Relaxed structures from a DFT study of gaseous CoH2F; name: fluorodihydridocobalt

They can include metastable forms and fragments. An ion may have rearranged or come apart. Learned potentials proposed many of the starting structures.

The neutral form of CoH2F (1 Co, 1 F and 2 H atoms, singlet), relaxed in ωB97X-D3(BJ):
4
pbc="F F F"
Co -0.151 -0.508 -0.175
H -0.487 0.679 -0.885
H -0.859 0.196 0.838
F 1.497 -0.367 0.222

The cation of CoH2F (1 Co, 1 F and 2 H atoms, charge +1, quartet), relaxed in ωB97X-D3(BJ):
4
pbc="F F F"
Co 0.51 -0.102 -0.06
H -1.374 -0.16 0.3
H -1.216 0.594 0.402
F 2.08 -0.333 -0.641
